Relaxed structures from a DFT study of W on S's site in free-standing monolayer 2H-MoS2

They can include metastable forms and reference structures, such as a clean host or a free molecule. Learned potentials proposed many of the starting structures, and made any amorphous part.

A slab (Mo36S71W, charge -1, net moment 3 μB), relaxed in HSE06:
108
Lattice="18.902 0 0 -9.451 16.3696 0 0 0 19" pbc="T T F"
S 0.001 1.819 7.758
S 3.196 1.798 7.798
S 15.707 1.798 7.798
S -1.579 4.596 7.798
S 1.58 4.598 7.798
S -7.834 15.431 7.798
S 7.836 15.431 7.797
S 6.314 1.818 7.88
S 9.451 1.818 7.898
S 12.588 1.818 7.879
S 7.879 4.547 7.899
S 11.023 4.547 7.899
S 4.733 4.552 7.873
S 14.169 4.552 7.871
S -3.156 7.287 7.88
S 0 7.31 7.859
S 3.157 7.288 7.881
S 6.303 7.278 7.9
S 9.451 7.275 7.906
S 12.6 7.278 7.899
S -4.725 10.004 7.898
S -1.576 10.014 7.891
S 1.577 10.014 7.891
S 4.726 10.004 7.899
S 7.875 10.001 7.899
S 11.028 10.001 7.899
S -6.293 12.72 7.88
S -3.142 12.726 7.891
S 0 12.732 7.896
S 3.143 12.726 7.891
S 6.294 12.72 7.88
S 9.452 12.723 7.872
S -4.695 15.443 7.859
S 4.696 15.443 7.859
S -1.566 15.456 7.891
S 1.566 15.456 7.89
Mo 1.584 2.733 9.286
Mo 17.32 2.733 9.287
Mo 9.452 16.36 9.286
Mo 4.718 2.723 9.403
Mo 7.874 2.726 9.443
Mo 11.029 2.726 9.442
Mo 14.184 2.723 9.402
Mo -3.142 5.452 9.402
Mo 0 5.465 9.37
Mo 3.142 5.453 9.403
Mo 6.297 5.454 9.439
Mo 9.451 5.455 9.45
Mo 12.606 5.454 9.438
Mo -4.722 8.184 9.442
Mo -1.574 8.188 9.426
Mo 1.575 8.189 9.427
Mo 4.723 8.184 9.443
Mo -6.299 10.916 9.443
Mo -3.148 10.914 9.444
Mo 0 10.915 9.443
Mo 3.149 10.914 9.444
Mo 6.3 10.916 9.443
Mo 9.452 10.918 9.438
Mo -4.722 13.64 9.426
Mo -1.574 13.641 9.443
Mo 1.574 13.641 9.442
Mo 4.723 13.64 9.426
Mo -7.874 13.65 9.403
Mo 7.876 13.65 9.402
Mo -6.293 16.366 9.369
Mo -3.148 16.367 9.426
Mo 0 16.368 9.443
Mo 3.148 16.367 9.425
Mo 6.294 16.365 9.369
Mo 7.875 8.185 9.451
Mo 11.028 8.185 9.45
S 3.058 1.814 10.908
S 15.845 1.814 10.907
S -1.525 4.469 10.908
S 1.524 4.47 10.908
S -7.917 15.543 10.908
S 7.918 15.543 10.907
S 6.275 1.817 10.973
S 9.451 1.817 10.991
S 12.628 1.817 10.971
S 4.701 4.533 10.962
S 7.868 4.543 10.991
S 11.035 4.543 10.991
S 14.201 4.533 10.961
S -3.136 7.253 10.972
S 0 7.254 10.955
S 3.137 7.254 10.973
S 6.294 7.27 10.992
S 9.452 7.275 10.997
S 12.609 7.27 10.991
S -4.724 10.004 10.991
S -1.573 9.997 10.987
S 1.574 9.997 10.987
S 4.725 10.005 10.992
S 7.877 10.013 10.991
S 11.026 10.012 10.991
S -3.155 12.736 10.987
S 0 12.732 10.991
S 3.156 12.737 10.986
S -6.312 12.755 10.973
S 6.313 12.755 10.972
S 9.451 12.76 10.961
S -4.744 15.471 10.955
S -1.581 15.462 10.986
S 1.582 15.463 10.986
S 4.745 15.471 10.953
W 0.001 1.819 11.242

A slab (Mo36S71W, charge -1, net moment 1 μB), relaxed in HSE06:
108
Lattice="18.902 0 0 -9.451 16.3696 0 0 0 19" pbc="T T F"
S 3.316 1.729 7.832
S 15.587 1.73 7.832
S 6.375 1.787 7.953
S 9.451 1.795 7.972
S 12.528 1.787 7.953
S 0 1.916 8.023
S -1.583 4.634 7.986
S 1.583 4.632 7.987
S 4.748 4.573 7.989
S 7.888 4.566 7.989
S 11.014 4.566 7.989
S 14.154 4.573 7.989
S 6.309 7.312 8.029
S 9.451 7.315 8.026
S 12.593 7.312 8.029
S -3.145 12.699 8.034
S 0 12.687 8.034
S 3.145 12.699 8.034
S 6.315 12.75 8.043
S -6.315 12.75 8.043
S -4.688 15.413 7.987
S -1.557 15.412 7.991
S 1.558 15.412 7.991
S 4.689 15.413 7.987
S -7.887 15.5 8.01
S 7.888 15.5 8.01
S -3.165 7.285 8.052
S 0 7.271 8.069
S 3.165 7.284 8.052
S -4.735 10.016 8.055
S -1.577 9.978 8.063
S 1.577 9.977 8.063
S 4.735 10.015 8.055
S 7.883 10.043 8.051
S 11.019 10.043 8.051
S 9.451 12.777 8.056
Mo 1.852 2.737 9.401
Mo 17.051 2.74 9.4
Mo 3.206 0.007 9.509
Mo 15.697 0.007 9.509
Mo 0 0.097 9.545
Mo 4.812 2.699 9.483
Mo 7.901 2.72 9.52
Mo 11.001 2.72 9.52
Mo 14.091 2.7 9.482
Mo 6.32 5.467 9.545
Mo 9.451 5.47 9.546
Mo 12.582 5.467 9.545
Mo -3.115 16.349 9.526
Mo 0 16.348 9.536
Mo 3.116 16.35 9.526
Mo 3.174 5.445 9.566
Mo 15.727 5.446 9.566
Mo -0.001 5.464 9.612
Mo -1.579 8.167 9.615
Mo 1.579 8.166 9.615
Mo 4.739 8.194 9.596
Mo 7.881 8.21 9.584
Mo 11.021 8.21 9.584
Mo 14.163 8.194 9.596
Mo -6.307 10.939 9.601
Mo -3.15 10.903 9.602
Mo 0 10.89 9.604
Mo 3.151 10.903 9.602
Mo 6.308 10.939 9.601
Mo 9.451 10.954 9.603
Mo -4.711 13.633 9.572
Mo -1.568 13.618 9.571
Mo 1.568 13.618 9.571
Mo 4.712 13.634 9.572
Mo -7.874 13.699 9.585
Mo 7.875 13.699 9.585
W 0.001 2.539 10.942
S 3.258 1.804 11.045
S 15.646 1.804 11.045
S 6.344 1.805 11.065
S 9.451 1.807 11.076
S 12.559 1.805 11.065
S -1.58 4.477 11.141
S 1.579 4.476 11.141
S 4.772 4.505 11.069
S 7.888 4.538 11.082
S 11.014 4.538 11.082
S 14.13 4.506 11.069
S -3.175 7.248 11.14
S 3.175 7.247 11.14
S 6.318 7.268 11.123
S 9.451 7.277 11.118
S 12.584 7.268 11.122
S -4.737 10.012 11.148
S 4.737 10.012 11.148
S 7.882 10.027 11.144
S 11.021 10.027 11.144
S -3.144 12.733 11.132
S 0 12.723 11.132
S 3.145 12.733 11.132
S -6.304 12.777 11.135
S 6.304 12.777 11.135
S 9.451 12.799 11.137
S -4.699 15.47 11.084
S -1.564 15.453 11.096
S 1.565 15.453 11.096
S 4.7 15.47 11.083
S -7.875 15.592 11.097
S 7.875 15.592 11.097
S 0 7.263 11.168
S -1.58 9.99 11.156
S 1.581 9.99 11.156

A slab (Mo36S71W, charge -2, net moment 2 μB), relaxed in r2SCAN+rVV10:
108
Lattice="19.0338 0 0 -9.5169 16.4837 0 0 0 19" pbc="T T F"
S 3.349 1.73 7.823
S 15.685 1.73 7.821
S 6.426 1.795 7.957
S 9.517 1.807 7.982
S 12.608 1.794 7.956
S 0 1.935 8.037
S 4.774 4.6 7.995
S 7.941 4.594 7.997
S 11.093 4.594 7.996
S 14.261 4.6 7.993
S -1.592 4.666 7.971
S 1.594 4.667 7.971
S -3.183 7.35 8.047
S 3.184 7.35 8.048
S 6.352 7.36 8.036
S 9.517 7.362 8.033
S 12.683 7.36 8.035
S -6.354 12.839 8.048
S -3.164 12.794 8.043
S 0 12.785 8.043
S 3.165 12.794 8.042
S 6.355 12.839 8.048
S -4.716 15.519 7.995
S -1.566 15.522 8.002
S 1.566 15.522 8.001
S 4.716 15.519 7.994
S -7.938 15.606 8.012
S 7.938 15.606 8.011
S 0.001 7.351 8.061
S -4.766 10.09 8.062
S -1.587 10.064 8.067
S 1.588 10.064 8.067
S 4.767 10.09 8.062
S 7.937 10.111 8.058
S 11.098 10.111 8.058
S 9.517 12.865 8.06
Mo 1.89 2.761 9.391
Mo 17.144 2.76 9.389
Mo 3.229 0.008 9.519
Mo 15.805 0.008 9.518
Mo 4.847 2.7 9.491
Mo 7.956 2.737 9.537
Mo 11.079 2.737 9.537
Mo 14.188 2.7 9.49
Mo -3.134 16.465 9.543
Mo 3.134 16.465 9.542
Mo 0 0.091 9.559
Mo -3.176 5.5 9.564
Mo 0.001 5.53 9.603
Mo 3.177 5.5 9.565
Mo 6.359 5.502 9.556
Mo 9.517 5.506 9.561
Mo 12.675 5.502 9.555
Mo -1.591 8.239 9.622
Mo 1.592 8.239 9.622
Mo 4.769 8.253 9.607
Mo 7.936 8.265 9.598
Mo 11.099 8.265 9.598
Mo 14.266 8.253 9.606
Mo -6.35 11.016 9.615
Mo -3.171 10.987 9.616
Mo 0 10.978 9.62
Mo 3.172 10.987 9.617
Mo 6.351 11.016 9.615
Mo 9.517 11.029 9.615
Mo -4.743 13.729 9.588
Mo -1.578 13.718 9.59
Mo 1.579 13.718 9.59
Mo 4.744 13.729 9.588
Mo -7.926 13.793 9.595
Mo 7.926 13.793 9.594
Mo 0 16.463 9.555
W 0 2.551 10.91
S 3.27 1.817 11.063
S 6.386 1.816 11.09
S 9.517 1.822 11.102
S 12.648 1.816 11.089
S 15.764 1.817 11.062
S -1.572 4.495 11.14
S 1.572 4.495 11.142
S 4.785 4.537 11.076
S 14.249 4.537 11.074
S 7.938 4.569 11.104
S 11.098 4.569 11.103
S 6.357 7.315 11.14
S 9.517 7.326 11.14
S 12.678 7.315 11.14
S -4.734 15.579 11.106
S -1.575 15.563 11.124
S 1.576 15.563 11.124
S 4.734 15.58 11.105
S -7.933 15.701 11.115
S 7.933 15.701 11.115
S -3.189 7.302 11.155
S 0 7.329 11.179
S 3.189 7.303 11.156
S -4.768 10.082 11.168
S -1.591 10.067 11.177
S 1.592 10.068 11.177
S 4.769 10.083 11.168
S 7.937 10.096 11.165
S 11.098 10.096 11.165
S -3.167 12.826 11.158
S 0 12.818 11.159
S 3.167 12.826 11.158
S -6.349 12.866 11.157
S 6.349 12.867 11.157
S 9.517 12.891 11.155

A slab (Mo36S71W, charge -2), relaxed in r2SCAN+rVV10:
108
Lattice="19.0338 0 0 -9.5169 16.4837 0 0 0 19" pbc="T T F"
S 1.591 4.934 7.605
S -0.073 1.722 7.724
S 3.272 1.708 7.939
S 15.843 1.822 7.913
S -1.617 4.584 7.853
S -0.028 7.445 7.898
S 3.197 7.405 7.938
S 7.834 15.505 7.853
S 6.358 1.81 8.031
S 9.523 1.825 8.024
S 12.685 1.829 7.994
S 4.774 4.542 7.968
S 7.933 4.567 8.017
S 11.1 4.573 8.018
S 14.259 4.573 7.971
S -3.19 7.345 7.968
S 6.348 7.325 8.003
S 9.519 7.32 8.027
S 12.684 7.325 8.018
S -4.765 10.081 8.033
S -1.601 10.116 7.997
S 1.581 10.128 7.976
S 4.759 10.091 7.997
S 7.935 10.069 8.019
S 11.11 10.069 8.037
S -3.171 12.825 8.041
S -0.009 12.841 8.018
S 3.157 12.83 7.997
S 6.321 12.798 7.982
S 9.538 12.81 8.013
S -7.846 15.501 7.966
S -4.733 15.539 8.046
S -1.584 15.565 8.039
S 1.574 15.57 8.013
S 4.722 15.558 7.967
S -6.338 12.807 8.051
Mo 1.555 2.934 8.979
Mo -1.521 2.709 9.376
Mo -0.005 5.55 9.353
Mo 3.132 5.531 9.42
Mo 9.502 16.377 9.371
Mo 14.304 2.739 9.515
Mo -3.154 5.48 9.48
Mo 6.326 5.485 9.545
Mo -1.591 8.265 9.516
Mo 1.579 8.277 9.491
Mo 4.752 8.259 9.543
Mo 4.75 13.738 9.54
Mo 7.904 13.738 9.508
Mo 6.344 16.48 9.474
Mo 9.526 -0.001 9.585
Mo 12.691 0.001 9.551
Mo 4.751 2.708 9.563
Mo 7.94 2.74 9.579
Mo 11.118 2.742 9.571
Mo 9.515 5.486 9.577
Mo 12.699 5.484 9.559
Mo -4.752 8.233 9.564
Mo 7.925 8.236 9.572
Mo 11.104 8.234 9.585
Mo -3.169 10.989 9.584
Mo -0.002 11.003 9.558
Mo 3.168 11.003 9.552
Mo 6.336 10.992 9.56
Mo 9.516 10.986 9.577
Mo 12.689 10.981 9.601
Mo -7.926 13.742 9.586
Mo -4.743 13.723 9.608
Mo -1.579 13.736 9.594
Mo 1.586 13.743 9.57
Mo -6.289 16.427 9.635
Mo -3.161 16.469 9.603
W 1.065 1.739 10.836
S 1.502 4.442 10.816
S -1.49 4.508 10.948
S 16.003 1.83 11.014
S 4.672 4.59 11.043
S 0.004 7.293 11.009
S 3.134 7.303 11.042
S 7.946 15.615 11.013
S 6.353 1.841 11.134
S 9.535 1.834 11.135
S 12.74 1.833 11.104
S 7.906 4.58 11.122
S 11.119 4.572 11.124
S 14.333 4.561 11.074
S -3.137 7.285 11.075
S 6.317 7.314 11.107
S 9.509 7.317 11.133
S 12.705 7.307 11.125
S -4.747 10.051 11.139
S -1.573 10.056 11.113
S 1.585 10.065 11.095
S 4.746 10.076 11.111
S 7.917 10.073 11.123
S 11.093 10.066 11.144
S 0.014 12.816 11.133
S 3.18 12.827 11.113
S 6.342 12.84 11.097
S 9.48 12.838 11.104
S -8.009 15.647 11.13
S 1.608 15.572 11.127
S 4.788 15.584 11.077
S -6.354 12.819 11.156
S -3.155 12.804 11.156
S -4.719 15.523 11.181
S -1.566 15.567 11.153
S 3.378 1.677 11.395

A slab (Mo36S71W, charge -2, net moment 2 μB), relaxed in r2SCAN+rVV10:
108
Lattice="19.0338 0 0 -9.5169 16.4837 0 0 0 19" pbc="T T F"
S -0.134 1.754 7.623
S 1.572 4.82 7.656
S 3.355 1.711 7.842
S -1.64 4.6 7.841
S 7.817 15.511 7.828
S 15.827 1.835 7.896
S -0.03 7.407 7.896
S 3.186 7.37 7.924
S -7.856 15.56 7.937
S 4.707 15.551 7.94
S 6.393 1.811 8.003
S 9.534 1.824 8.008
S 12.682 1.832 7.977
S 4.78 4.543 7.959
S 7.94 4.574 8
S 11.097 4.581 8.004
S 14.246 4.583 7.957
S -3.198 7.349 7.961
S 6.347 7.325 7.989
S 9.517 7.33 8.011
S 12.679 7.336 8.005
S -4.769 10.088 8.016
S -1.6 10.099 7.988
S 1.579 10.1 7.967
S 4.754 10.073 7.983
S 7.934 10.074 7.997
S 11.107 10.083 8.015
S -6.333 12.823 8.011
S -3.165 12.82 8.02
S -0.005 12.825 8.002
S 3.153 12.815 7.979
S 6.317 12.794 7.958
S 9.536 12.827 7.974
S -4.717 15.541 8.02
S -1.571 15.557 8.017
S 1.574 15.561 7.995
Mo 1.573 2.76 8.876
Mo 9.45 16.481 9.309
Mo -1.525 2.735 9.354
Mo -0.039 5.508 9.364
Mo 3.126 5.499 9.41
Mo 6.326 16.48 9.444
Mo 4.784 2.705 9.539
Mo 14.296 2.747 9.499
Mo 6.333 5.485 9.531
Mo 12.692 5.494 9.546
Mo 15.859 5.485 9.473
Mo -1.593 8.247 9.509
Mo 1.577 8.245 9.485
Mo 4.742 8.237 9.528
Mo 0 10.989 9.545
Mo 3.165 10.987 9.536
Mo 6.335 10.989 9.539
Mo 9.512 11.007 9.549
Mo 4.747 13.732 9.517
Mo -7.922 13.77 9.519
Mo 7.906 13.751 9.477
Mo 3.171 16.482 9.53
Mo 3.249 0.018 9.58
Mo 7.953 2.744 9.56
Mo 11.121 2.746 9.555
Mo 9.515 5.496 9.563
Mo -4.76 8.243 9.552
Mo 7.924 8.244 9.555
Mo 11.099 8.248 9.567
Mo -6.35 11.004 9.575
Mo -3.17 10.988 9.568
Mo -4.744 13.728 9.578
Mo -1.573 13.729 9.574
Mo 1.587 13.731 9.552
Mo -3.141 16.472 9.577
Mo 0.014 16.477 9.567
S 1.458 4.295 10.801
W 1.06 1.772 10.899
S 15.994 1.832 10.985
S -1.522 4.503 10.954
S 4.679 4.582 11.024
S 0.004 7.267 11.008
S 3.125 7.27 11.036
S 7.944 15.641 10.964
S 6.376 1.836 11.112
S 9.542 1.832 11.117
S 12.738 1.831 11.086
S 7.913 4.584 11.108
S 11.114 4.578 11.111
S 14.315 4.564 11.066
S -3.151 7.291 11.068
S 6.318 7.315 11.091
S 9.507 7.33 11.117
S 12.696 7.321 11.111
S -1.576 10.048 11.099
S 1.585 10.044 11.08
S -4.759 10.069 11.121
S 4.746 10.063 11.092
S 7.921 10.088 11.103
S 11.087 10.09 11.118
S -3.161 12.809 11.132
S 0.016 12.806 11.117
S 3.182 12.816 11.094
S 6.347 12.845 11.069
S -6.373 12.856 11.12
S 9.5 12.879 11.065
S -4.726 15.543 11.131
S -1.561 15.561 11.133
S 1.609 15.564 11.108
S 4.783 15.579 11.053
S -8.044 15.808 11.085
S 3.402 1.72 11.377

A slab (Mo36S71W, charge -2, net moment 4 μB), relaxed in r2SCAN+rVV10:
108
Lattice="19.0338 0 0 -9.5169 16.4837 0 0 0 19" pbc="T T F"
S 0 1.832 7.779
S 3.218 1.813 7.828
S 15.816 1.814 7.83
S -1.589 4.628 7.836
S 1.586 4.63 7.836
S -7.882 15.534 7.825
S 7.881 15.535 7.824
S 6.358 1.831 7.924
S 9.517 1.832 7.946
S 12.675 1.832 7.924
S 4.766 4.581 7.917
S 7.934 4.58 7.947
S 11.098 4.58 7.947
S 14.267 4.582 7.918
S -3.18 7.337 7.927
S 3.18 7.337 7.926
S 6.346 7.329 7.948
S 12.687 7.329 7.949
S 0 7.365 7.903
S -4.758 10.07 7.947
S -1.587 10.083 7.939
S 1.587 10.082 7.939
S 4.758 10.071 7.946
S 7.93 10.071 7.947
S 11.103 10.07 7.948
S -6.334 12.806 7.922
S -3.164 12.813 7.937
S 0 12.818 7.943
S 3.163 12.814 7.936
S 6.334 12.807 7.921
S 9.518 12.81 7.912
S -4.723 15.547 7.897
S 4.722 15.547 7.896
S -1.576 15.564 7.937
S 1.574 15.563 7.937
S 9.517 7.326 7.956
Mo 1.592 2.747 9.324
Mo 17.443 2.746 9.327
Mo 9.516 16.47 9.309
Mo 3.18 0.001 9.409
Mo 15.851 0.002 9.409
Mo 4.746 2.735 9.449
Mo 14.288 2.735 9.449
Mo -0.003 5.506 9.416
Mo -7.927 13.747 9.445
Mo 7.929 13.747 9.445
Mo 6.345 -0.002 9.475
Mo 9.516 0 9.496
Mo 7.927 2.745 9.496
Mo 11.107 2.745 9.496
Mo -3.158 5.487 9.453
Mo 3.158 5.487 9.452
Mo 6.339 5.491 9.491
Mo 9.516 5.493 9.506
Mo 12.693 5.492 9.492
Mo -4.755 8.237 9.497
Mo -1.586 8.242 9.479
Mo 1.586 8.242 9.479
Mo 4.755 8.238 9.497
Mo 7.929 8.243 9.506
Mo 11.104 8.243 9.506
Mo -6.343 10.993 9.496
Mo -3.172 10.991 9.497
Mo 0 10.988 9.496
Mo 3.171 10.991 9.497
Mo 6.344 10.994 9.495
Mo 9.517 11 9.489
Mo -4.757 13.735 9.475
Mo -1.586 13.734 9.495
Mo 1.585 13.734 9.494
Mo 4.756 13.735 9.474
Mo 3.171 16.482 9.475
S 3.065 1.824 10.959
S 6.314 1.829 11.03
S 9.517 1.829 11.05
S 12.719 1.829 11.029
S 15.967 1.824 10.959
S -1.529 4.492 10.96
S 1.526 4.492 10.959
S 4.728 4.557 11.016
S 14.305 4.558 11.016
S -3.157 7.3 11.032
S 0 7.301 11.012
S 3.157 7.3 11.032
S -1.585 10.066 11.046
S 1.585 10.066 11.046
S -6.358 12.849 11.028
S -3.181 12.827 11.044
S 0 12.819 11.05
S 3.18 12.827 11.043
S 6.358 12.849 11.027
S 9.518 12.858 11.013
S -4.782 15.579 11.007
S -1.594 15.572 11.044
S 1.592 15.571 11.043
S 4.781 15.578 11.006
S -7.981 15.669 10.952
S 7.979 15.669 10.95
S 7.921 4.575 11.052
S 11.111 4.575 11.052
S 6.335 7.319 11.052
S 9.516 7.326 11.059
S 12.697 7.32 11.052
S -4.757 10.072 11.051
S 4.758 10.073 11.05
S 7.933 10.087 11.05
S 11.1 10.086 11.051
W 0.008 1.788 11.221

A slab (Mo36S71W, charge -2, net moment 2 μB), relaxed in HSE06:
108
Lattice="18.902 0 0 -9.451 16.3696 0 0 0 19" pbc="T T F"
S 0.001 1.819 7.765
S 3.197 1.799 7.804
S 15.706 1.799 7.805
S -1.579 4.597 7.807
S 1.58 4.596 7.806
S -7.833 15.431 7.806
S 7.835 15.431 7.805
S 6.313 1.819 7.894
S 9.451 1.819 7.914
S 12.59 1.818 7.894
S 4.732 4.55 7.887
S 7.88 4.548 7.914
S 11.022 4.548 7.914
S 14.17 4.55 7.885
S -3.157 7.287 7.893
S 0 7.309 7.872
S 3.158 7.286 7.894
S 6.303 7.278 7.915
S 9.451 7.274 7.922
S 12.601 7.277 7.915
S -4.725 10.001 7.914
S -1.575 10.012 7.906
S 1.576 10.013 7.906
S 4.726 10.001 7.914
S 7.876 10.001 7.915
S 11.027 10.002 7.915
S -6.292 12.72 7.893
S -3.143 12.727 7.906
S 0 12.73 7.911
S 3.145 12.726 7.906
S 6.294 12.721 7.893
S 9.451 12.722 7.884
S -4.695 15.442 7.871
S 4.696 15.442 7.871
S -1.564 15.457 7.905
S 1.566 15.457 7.906
Mo 1.586 2.732 9.292
Mo 17.318 2.732 9.292
Mo 9.451 16.36 9.289
Mo 3.158 0 9.376
Mo 15.747 0 9.376
Mo 4.714 2.719 9.413
Mo 14.189 2.721 9.412
Mo -3.139 5.451 9.412
Mo 0.001 5.462 9.377
Mo 3.138 5.451 9.413
Mo -1.576 8.185 9.437
Mo 1.576 8.185 9.438
Mo -4.724 13.641 9.437
Mo 4.725 13.642 9.437
Mo -7.876 13.651 9.412
Mo 7.877 13.652 9.412
Mo -3.15 16.367 9.437
Mo 3.151 16.367 9.437
Mo 9.452 0 9.456
Mo 7.872 2.727 9.455
Mo 11.03 2.727 9.455
Mo 6.297 5.453 9.451
Mo 9.452 5.455 9.463
Mo 12.607 5.452 9.45
Mo -4.721 8.181 9.455
Mo 4.722 8.181 9.455
Mo 7.875 8.186 9.464
Mo 11.028 8.185 9.464
Mo -6.299 10.918 9.455
Mo -3.149 10.913 9.456
Mo 0.001 10.912 9.455
Mo 3.15 10.913 9.456
Mo 6.3 10.917 9.455
Mo 9.451 10.921 9.45
Mo -1.574 13.641 9.454
Mo 1.575 13.641 9.454
S 3.056 1.813 10.916
S 15.848 1.814 10.915
S -1.521 4.466 10.915
S 1.522 4.466 10.915
S -7.919 15.547 10.912
S 7.921 15.548 10.912
S 6.272 1.818 10.981
S 9.451 1.817 11
S 12.631 1.817 10.981
S 4.698 4.529 10.969
S 7.869 4.543 11.002
S 11.035 4.544 11.002
S 14.204 4.53 10.969
S 0 7.249 10.962
S -3.136 7.251 10.982
S 3.137 7.251 10.983
S 6.293 7.269 11.002
S 9.451 7.274 11.008
S 12.611 7.269 11.001
S -4.724 10.002 11
S -1.573 9.995 10.995
S 1.574 9.996 10.996
S 4.725 10.002 11.001
S 7.879 10.015 11.001
S 11.024 10.015 11.001
S -3.158 12.738 10.995
S 0 12.73 11
S 3.159 12.737 10.995
S -6.313 12.757 10.981
S 6.314 12.758 10.981
S 9.451 12.763 10.97
S -4.747 15.471 10.961
S -1.581 15.464 10.995
S 1.583 15.464 10.995
S 4.748 15.472 10.962
W 0 1.813 11.235

A slab (Mo36S71W, charge +2), relaxed in HSE06:
108
Lattice="18.902 0 0 -9.451 16.3696 0 0 0 19" pbc="T T F"
S -0.004 1.816 7.816
S 15.662 1.781 7.914
S -1.561 4.652 7.895
S -7.778 15.42 7.895
S 7.798 15.401 7.913
S 3.13 1.839 8.017
S 1.582 4.519 8.017
S 14.153 4.553 8.014
S -3.159 7.295 8.022
S 0.019 7.313 8.018
S 12.59 7.278 8.047
S -4.724 10.004 8.042
S -1.566 10.018 8.041
S 11.023 9.992 8.047
S -6.287 12.714 8.022
S -3.133 12.733 8.041
S 6.309 12.709 8.05
S 9.445 12.708 8.014
S 4.699 15.445 8.035
S -4.683 15.458 8.018
S 6.29 1.834 8.062
S 9.442 1.829 8.071
S 12.586 1.837 8.05
S 4.722 4.545 8.063
S 7.865 4.548 8.075
S 11.009 4.549 8.061
S 3.159 7.258 8.062
S 6.296 7.265 8.075
S 9.44 7.268 8.066
S 1.592 10.012 8.057
S 4.73 9.99 8.071
S 7.869 9.987 8.061
S 0.014 12.74 8.057
S 3.158 12.728 8.062
S -1.56 15.47 8.057
S 1.576 15.469 8.062
Mo 17.29 2.752 9.323
Mo 9.453 16.325 9.322
Mo 3.157 0.009 9.525
Mo 15.759 0.004 9.528
Mo 1.455 2.659 9.537
Mo -3.144 5.445 9.535
Mo 0.011 5.457 9.525
Mo -7.882 13.652 9.535
Mo 6.302 0.005 9.596
Mo 9.456 0.009 9.615
Mo 12.614 0.012 9.599
Mo 4.689 2.728 9.601
Mo 7.863 2.732 9.622
Mo 11.026 2.736 9.615
Mo 14.201 2.743 9.56
Mo 3.132 5.425 9.601
Mo 6.289 5.45 9.625
Mo 9.445 5.456 9.621
Mo 12.601 5.458 9.593
Mo -4.726 8.184 9.588
Mo -1.572 8.185 9.574
Mo 1.581 8.183 9.596
Mo 4.723 8.172 9.622
Mo 7.873 8.179 9.62
Mo 11.022 8.182 9.604
Mo -6.302 10.913 9.588
Mo -3.147 10.915 9.591
Mo 0.008 10.916 9.601
Mo 3.161 10.913 9.615
Mo 6.307 10.908 9.615
Mo 9.452 10.912 9.593
Mo -4.723 13.644 9.574
Mo -1.568 13.647 9.601
Mo 1.587 13.648 9.61
Mo 4.742 13.646 9.599
Mo 7.901 13.654 9.559
S -1.518 4.461 11.02
S -7.922 15.553 11.02
S 3.049 1.79 11.105
S 12.637 1.839 11.138
S 15.87 1.803 11.125
S 1.5 4.473 11.105
S 14.203 4.556 11.112
S -3.138 7.248 11.112
S -0.004 7.254 11.111
S 12.608 7.276 11.145
S -4.724 10.004 11.138
S -1.575 9.996 11.137
S 11.03 10.009 11.145
S -3.157 12.736 11.137
S -6.318 12.756 11.112
S 6.336 12.752 11.137
S 9.472 12.751 11.112
S -4.746 15.467 11.111
S 4.755 15.477 11.123
S 7.921 15.569 11.124
W -0.601 1.47 11.184
S 6.268 1.816 11.155
S 9.449 1.824 11.167
S 4.697 4.53 11.163
S 7.868 4.546 11.174
S 11.034 4.554 11.161
S 3.132 7.248 11.155
S 6.296 7.269 11.174
S 9.454 7.277 11.167
S 1.577 9.999 11.153
S 4.729 9.998 11.166
S 7.886 10.007 11.161
S 0.005 12.734 11.152
S 3.168 12.739 11.157
S -1.578 15.464 11.153
S 1.59 15.471 11.157
